Relaxed structures from a DFT study of atomic H adsorbed on Al/Ni-terminated NiAl(110) precovered with 0.6 Ni(Cp) per nm²

They can include metastable forms and reference structures, such as a clean host or a free molecule. Learned potentials proposed many of the starting structures, and made any amorphous part.

A slab (Al56C5H6Ni57), relaxed in rev-vdW-DF2 with the first 56 atoms held:
124
Lattice="14.112 0 0 -4.704 11.6418 0 0 0 22.5" pbc="T T F"
Ni 0 0 6
Ni 7.056 0 6
Al 4.704 0.832 6
Al 11.76 0.832 6
Ni 2.352 1.663 6
Ni 9.408 1.663 6
Al 0 2.495 6
Al 7.056 2.495 6
Ni 4.704 3.326 6
Ni 11.76 3.326 6
Al 2.352 4.158 6
Al 9.408 4.158 6
Ni 0 4.989 6
Ni 7.056 4.989 6
Al -2.352 5.821 6
Al 4.704 5.821 6
Ni 2.352 6.652 6
Ni 9.408 6.652 6
Al 0 7.484 6
Al 7.056 7.484 6
Ni -2.352 8.316 6
Ni 4.704 8.316 6
Al 2.352 9.147 6
Al 9.408 9.147 6
Ni 0 9.979 6
Ni 7.056 9.979 6
Al -2.352 10.81 6
Al 4.704 10.81 6
Ni 3.528 0 8.037
Ni 10.584 0 8.037
Al 1.176 0.832 8.037
Al 8.232 0.832 8.037
Ni 5.88 1.663 8.037
Ni 12.936 1.663 8.037
Al 3.528 2.495 8.037
Al 10.584 2.495 8.037
Ni 1.176 3.326 8.037
Ni 8.232 3.326 8.037
Al -1.176 4.158 8.037
Al 5.88 4.158 8.037
Ni 3.528 4.989 8.037
Ni 10.584 4.989 8.037
Al 1.176 5.821 8.037
Al 8.232 5.821 8.037
Ni -1.176 6.652 8.037
Ni 5.88 6.652 8.037
Al 3.528 7.484 8.037
Al 10.584 7.484 8.037
Ni 1.176 8.316 8.037
Ni 8.232 8.316 8.037
Al -1.176 9.147 8.037
Al 5.88 9.147 8.037
Ni -3.528 9.979 8.037
Ni 3.528 9.979 8.037
Al 1.176 10.81 8.037
Al 8.232 10.81 8.037
Al 11.767 0.826 10.037
Ni 2.361 1.684 10.034
Ni 4.702 3.326 10.039
Ni -0.005 4.988 10.046
Ni 7.043 4.966 10.034
Ni 2.345 6.657 10.046
Al 7.032 7.466 10.034
Ni 4.687 8.316 10.035
Ni 0.018 9.979 10.035
Al -2.328 10.832 10.034
Ni 2.365 11.634 10.047
Al 4.718 0.837 10.058
Ni 9.424 1.649 10.064
Al -0.002 2.49 10.092
Al 7.059 2.481 10.064
Ni 11.765 3.311 10.063
Al 2.348 4.166 10.072
Al 9.403 4.159 10.071
Al 4.691 5.817 10.059
Al 11.757 5.823 10.066
Ni 9.413 6.658 10.062
Al -0.003 7.482 10.073
Ni -2.357 8.318 10.062
Al 2.354 9.147 10.073
Al 9.416 9.136 10.126
Ni 7.074 9.988 10.077
Al 4.717 10.81 10.09
Ni 9.393 11.629 10.076
Ni 3.571 0.027 11.979
Ni 10.658 0.041 12.033
Ni 12.88 1.613 12.032
Ni 5.879 1.657 11.996
Ni 1.188 3.346 12.005
Ni 8.2 3.308 11.996
Ni 3.531 5 11.997
Ni 10.586 5.031 11.991
Ni 5.842 6.626 11.981
Ni -1.203 6.656 11.994
Ni 8.071 8.195 12.004
Ni 1.18 8.309 11.996
Ni 3.521 9.976 12.004
Ni -3.357 10.087 12.002
Al 8.244 0.82 12.201
Al 1.201 0.872 12.171
Al 3.534 2.505 12.202
Al 10.545 2.561 12.165
Al 5.864 4.149 12.204
Al -1.18 4.154 12.195
Al 1.162 5.828 12.2
Al 8.21 5.779 12.179
Al 3.518 7.483 12.207
Al 5.838 9.14 12.176
Al -1.13 9.15 12.186
Al 8.316 10.697 12.237
Al 1.189 10.811 12.206
Al 10.551 7.536 12.275
H 11.964 0.549 12.995
Ni 9.413 9.141 13.763
H 8.202 7.187 15.494
H 10.907 7.372 15.506
C 8.78 8.108 15.489
C 10.208 8.206 15.483
C 8.245 9.432 15.494
C -3.558 9.594 15.477
H 7.19 9.695 15.51
H -2.551 10.004 15.468
C 9.342 10.352 15.487
H 9.267 11.437 15.501

A slab (Al56C5H6Ni57), relaxed in rev-vdW-DF2 with the first 56 atoms held:
124
Lattice="14.112 0 0 -4.704 11.6418 0 0 0 22.5" pbc="T T F"
Ni 0 0 6
Ni 7.056 0 6
Al 4.704 0.832 6
Al 11.76 0.832 6
Ni 2.352 1.663 6
Ni 9.408 1.663 6
Al 0 2.495 6
Al 7.056 2.495 6
Ni 4.704 3.326 6
Ni 11.76 3.326 6
Al 2.352 4.158 6
Al 9.408 4.158 6
Ni 0 4.989 6
Ni 7.056 4.989 6
Al -2.352 5.821 6
Al 4.704 5.821 6
Ni 2.352 6.652 6
Ni 9.408 6.652 6
Al 0 7.484 6
Al 7.056 7.484 6
Ni -2.352 8.316 6
Ni 4.704 8.316 6
Al 2.352 9.147 6
Al 9.408 9.147 6
Ni 0 9.979 6
Ni 7.056 9.979 6
Al -2.352 10.81 6
Al 4.704 10.81 6
Ni 3.528 0 8.037
Ni 10.584 0 8.037
Al 1.176 0.832 8.037
Al 8.232 0.832 8.037
Ni 5.88 1.663 8.037
Ni 12.936 1.663 8.037
Al 3.528 2.495 8.037
Al 10.584 2.495 8.037
Ni 1.176 3.326 8.037
Ni 8.232 3.326 8.037
Al -1.176 4.158 8.037
Al 5.88 4.158 8.037
Ni 3.528 4.989 8.037
Ni 10.584 4.989 8.037
Al 1.176 5.821 8.037
Al 8.232 5.821 8.037
Ni -1.176 6.652 8.037
Ni 5.88 6.652 8.037
Al 3.528 7.484 8.037
Al 10.584 7.484 8.037
Ni 1.176 8.316 8.037
Ni 8.232 8.316 8.037
Al -1.176 9.147 8.037
Al 5.88 9.147 8.037
Ni -3.528 9.979 8.037
Ni 3.528 9.979 8.037
Al 1.176 10.81 8.037
Al 8.232 10.81 8.037
Ni 0.014 0.002 10.033
Al 11.785 0.853 10.029
Ni 2.358 1.653 10.047
Ni 11.768 3.347 10.033
Ni -0.001 4.99 10.035
Ni 7.059 4.993 10.045
Ni 2.338 6.645 10.046
Ni 9.403 6.656 10.046
Ni -2.363 8.318 10.044
Al 2.33 9.131 10.023
Ni -0.01 9.978 10.043
Al 4.705 0.837 10.067
Ni 9.402 1.652 10.064
Al 0.014 2.503 10.056
Al 7.065 2.489 10.068
Ni 4.711 3.32 10.05
Al 2.352 4.15 10.065
Al 9.41 4.159 10.075
Al -2.35 5.832 10.073
Al 4.704 5.814 10.072
Al -0.01 7.482 10.069
Al 7.047 7.494 10.068
Ni 4.697 8.334 10.078
Al 9.4 9.149 10.072
Ni 7.04 9.982 10.065
Al -2.355 10.806 10.064
Ni 2.365 11.63 10.075
Al 4.701 10.81 10.162
Ni 3.505 -0.001 11.991
Ni 10.771 0.136 12.008
Ni 5.912 1.669 11.995
Ni 12.978 1.698 11.977
Ni 1.173 3.318 11.995
Ni 8.234 3.304 11.994
Ni 3.516 4.945 11.996
Ni 10.591 5.012 11.997
Ni -1.171 6.668 12.005
Ni 5.897 6.667 11.993
Ni 1.168 8.297 12.021
Ni 8.203 8.323 11.993
Ni -3.527 9.979 11.993
Ni 3.321 9.815 12.058
Al 1.18 0.834 12.206
Al 3.539 2.477 12.2
Al 10.606 2.545 12.181
Al -1.168 4.175 12.2
Al 5.888 4.163 12.197
Al 1.167 5.803 12.198
Al 8.235 5.816 12.198
Al 3.542 7.387 12.152
Al 10.57 7.496 12.198
Al -1.196 9.147 12.196
Al 8.275 10.818 12.185
Al 1.1 10.855 12.151
Al 8.275 0.78 12.268
Al 5.839 9.201 12.269
H 2.051 9.324 13.019
Ni 4.738 10.828 13.745
C 10.262 0.137 15.44
H 10.981 0.952 15.413
C 8.837 0.271 15.459
H 8.282 1.207 15.476
H 4.54 8.573 15.535
C 4.639 9.656 15.5
H 6.87 9.954 15.479
H 2.508 10.36 15.515
C 5.872 10.386 15.469
C 3.568 10.599 15.494

A slab (Al56C5H6Ni57), relaxed in rev-vdW-DF2 with the first 56 atoms held:
124
Lattice="14.112 0 0 -4.704 11.6418 0 0 0 22.5" pbc="T T F"
Ni 0 0 6
Ni 7.056 0 6
Al 4.704 0.832 6
Al 11.76 0.832 6
Ni 2.352 1.663 6
Ni 9.408 1.663 6
Al 0 2.495 6
Al 7.056 2.495 6
Ni 4.704 3.326 6
Ni 11.76 3.326 6
Al 2.352 4.158 6
Al 9.408 4.158 6
Ni 0 4.989 6
Ni 7.056 4.989 6
Al -2.352 5.821 6
Al 4.704 5.821 6
Ni 2.352 6.652 6
Ni 9.408 6.652 6
Al 0 7.484 6
Al 7.056 7.484 6
Ni -2.352 8.316 6
Ni 4.704 8.316 6
Al 2.352 9.147 6
Al 9.408 9.147 6
Ni 0 9.979 6
Ni 7.056 9.979 6
Al -2.352 10.81 6
Al 4.704 10.81 6
Ni 3.528 0 8.037
Ni 10.584 0 8.037
Al 1.176 0.832 8.037
Al 8.232 0.832 8.037
Ni 5.88 1.663 8.037
Ni 12.936 1.663 8.037
Al 3.528 2.495 8.037
Al 10.584 2.495 8.037
Ni 1.176 3.326 8.037
Ni 8.232 3.326 8.037
Al -1.176 4.158 8.037
Al 5.88 4.158 8.037
Ni 3.528 4.989 8.037
Ni 10.584 4.989 8.037
Al 1.176 5.821 8.037
Al 8.232 5.821 8.037
Ni -1.176 6.652 8.037
Ni 5.88 6.652 8.037
Al 3.528 7.484 8.037
Al 10.584 7.484 8.037
Ni 1.176 8.316 8.037
Ni 8.232 8.316 8.037
Al -1.176 9.147 8.037
Al 5.88 9.147 8.037
Ni -3.528 9.979 8.037
Ni 3.528 9.979 8.037
Al 1.176 10.81 8.037
Al 8.232 10.81 8.037
Ni 14.108 0.002 10.044
Ni 9.398 1.641 10.034
Ni 2.343 1.665 10.049
Ni 4.699 3.33 10.049
Al 9.386 4.138 10.035
Ni 7.044 4.992 10.035
Ni 2.366 6.667 10.049
Al 0.027 7.509 10.049
Al 2.361 9.152 10.032
Ni 0.017 10 10.045
Ni 7.057 9.977 10.048
Al 4.696 0.849 10.064
Al 11.755 0.83 10.079
Al -0.007 2.504 10.071
Al 7.047 2.489 10.055
Ni 11.765 3.335 10.061
Al 2.346 4.162 10.07
Ni -0.01 4.995 10.061
Al -2.348 5.823 10.137
Al 4.707 5.816 10.067
Ni 9.421 6.653 10.059
Al 7.06 7.487 10.069
Ni -2.356 8.307 10.061
Ni 4.701 8.318 10.06
Al 9.413 9.142 10.07
Al -2.353 10.809 10.07
Al 4.698 10.8 10.085
Ni 2.348 11.631 10.053
Ni 3.513 0.024 11.994
Ni 5.883 1.688 11.996
Ni 12.937 1.691 11.993
Ni 1.15 3.337 11.995
Ni 8.198 3.3 11.98
Ni 10.434 4.879 11.999
Ni 3.531 4.969 11.996
Ni 5.897 6.648 11.995
Ni -1.022 6.765 12.008
Ni 8.259 8.31 11.994
Ni 1.26 8.371 12.027
Ni 3.481 9.93 12.034
Ni -3.533 9.962 11.992
Ni 5.871 11.622 12.005
Al 1.161 0.832 12.197
Al 8.226 0.823 12.194
Al 3.512 2.5 12.201
Al 10.565 2.457 12.18
Al 5.874 4.161 12.205
Al 1.214 5.829 12.185
Al 8.206 5.814 12.185
Al 3.578 7.426 12.172
Al 5.892 9.138 12.2
Al -1.163 9.187 12.174
Al 8.232 10.816 12.196
Al 1.134 10.883 12.165
Al -1.209 4.211 12.276
Al 10.622 7.438 12.273
H 2.191 9.392 12.993
Ni 11.75 5.82 13.766
H -0.404 7.081 15.447
H 10.94 3.684 15.522
H -0.551 4.377 15.501
C 11.333 4.698 15.505
C -1.395 5.063 15.484
C 10.559 5.897 15.507
H 9.473 5.957 15.526
C -1.317 6.492 15.468
C -2.65 7.008 15.486
H -2.929 8.059 15.502

A slab (Al56C5H6Ni57), relaxed in rev-vdW-DF2 with the first 56 atoms held:
124
Lattice="14.112 0 0 -4.704 11.6418 0 0 0 22.5" pbc="T T F"
Ni 0 0 6
Ni 7.056 0 6
Al 4.704 0.832 6
Al 11.76 0.832 6
Ni 2.352 1.663 6
Ni 9.408 1.663 6
Al 0 2.495 6
Al 7.056 2.495 6
Ni 4.704 3.326 6
Ni 11.76 3.326 6
Al 2.352 4.158 6
Al 9.408 4.158 6
Ni 0 4.989 6
Ni 7.056 4.989 6
Al -2.352 5.821 6
Al 4.704 5.821 6
Ni 2.352 6.652 6
Ni 9.408 6.652 6
Al 0 7.484 6
Al 7.056 7.484 6
Ni -2.352 8.316 6
Ni 4.704 8.316 6
Al 2.352 9.147 6
Al 9.408 9.147 6
Ni 0 9.979 6
Ni 7.056 9.979 6
Al -2.352 10.81 6
Al 4.704 10.81 6
Ni 3.528 0 8.037
Ni 10.584 0 8.037
Al 1.176 0.832 8.037
Al 8.232 0.832 8.037
Ni 5.88 1.663 8.037
Ni 12.936 1.663 8.037
Al 3.528 2.495 8.037
Al 10.584 2.495 8.037
Ni 1.176 3.326 8.037
Ni 8.232 3.326 8.037
Al -1.176 4.158 8.037
Al 5.88 4.158 8.037
Ni 3.528 4.989 8.037
Ni 10.584 4.989 8.037
Al 1.176 5.821 8.037
Al 8.232 5.821 8.037
Ni -1.176 6.652 8.037
Ni 5.88 6.652 8.037
Al 3.528 7.484 8.037
Al 10.584 7.484 8.037
Ni 1.176 8.316 8.037
Ni 8.232 8.316 8.037
Al -1.176 9.147 8.037
Al 5.88 9.147 8.037
Ni -3.528 9.979 8.037
Ni 3.528 9.979 8.037
Al 1.176 10.81 8.037
Al 8.232 10.81 8.037
Al 11.733 0.811 10.04
Ni 9.391 1.658 10.035
Ni 4.721 3.328 10.04
Al 2.372 4.179 10.035
Ni 7.066 4.989 10.045
Ni 9.416 6.648 10.046
Ni 2.358 6.686 10.049
Ni -2.35 8.313 10.046
Al 2.35 9.159 10.037
Ni 7.041 9.962 10.035
Ni 0.001 0.01 10.059
Al 4.693 0.843 10.067
Ni 2.337 1.659 10.063
Al 0 2.499 10.131
Al 7.059 2.496 10.065
Ni 11.77 3.325 10.062
Al 9.413 4.154 10.072
Ni -0.004 4.988 10.061
Al -2.343 5.815 10.074
Al 4.719 5.822 10.057
Al 0.007 7.494 10.092
Al 7.058 7.48 10.065
Ni 4.695 8.323 10.054
Al 9.405 9.145 10.073
Ni 0.003 9.985 10.059
Al -2.362 10.811 10.067
Al 4.683 10.803 10.075
Ni 2.34 11.639 10.059
Ni 3.48 0.008 11.991
Ni 12.79 1.565 11.996
Ni 5.89 1.683 11.994
Ni 8.228 3.326 11.997
Ni 1.321 3.434 12.002
Ni 3.563 4.994 11.981
Ni 10.607 4.978 11.995
Ni -1.179 6.635 12
Ni 5.904 6.641 11.995
Ni 8.226 8.296 11.996
Ni 1.247 8.373 12.038
Ni 3.483 9.941 12.039
Ni -3.538 9.997 11.992
Ni 5.838 11.613 11.99
Al 8.222 0.832 12.199
Al 3.56 2.496 12.186
Al 10.547 2.488 12.184
Al 5.893 4.163 12.206
Al 8.255 5.81 12.201
Al 1.194 5.863 12.176
Al 3.58 7.435 12.169
Al 10.59 7.487 12.197
Al -1.185 9.144 12.188
Al 5.874 9.136 12.204
Al 8.207 10.776 12.178
Al 1.114 10.884 12.165
Al 1.133 0.879 12.277
Al -1.14 4.114 12.279
H 2.179 9.414 12.993
Ni -0.002 2.491 13.769
H 13.894 0.224 15.534
C -0.119 1.306 15.51
H 2.111 1.608 15.522
C 1.112 2.038 15.502
H 11.86 2.006 15.496
C 12.92 2.248 15.494
C 0.797 3.432 15.479
C -0.628 3.564 15.479
H 1.516 4.247 15.466
H -1.185 4.499 15.494
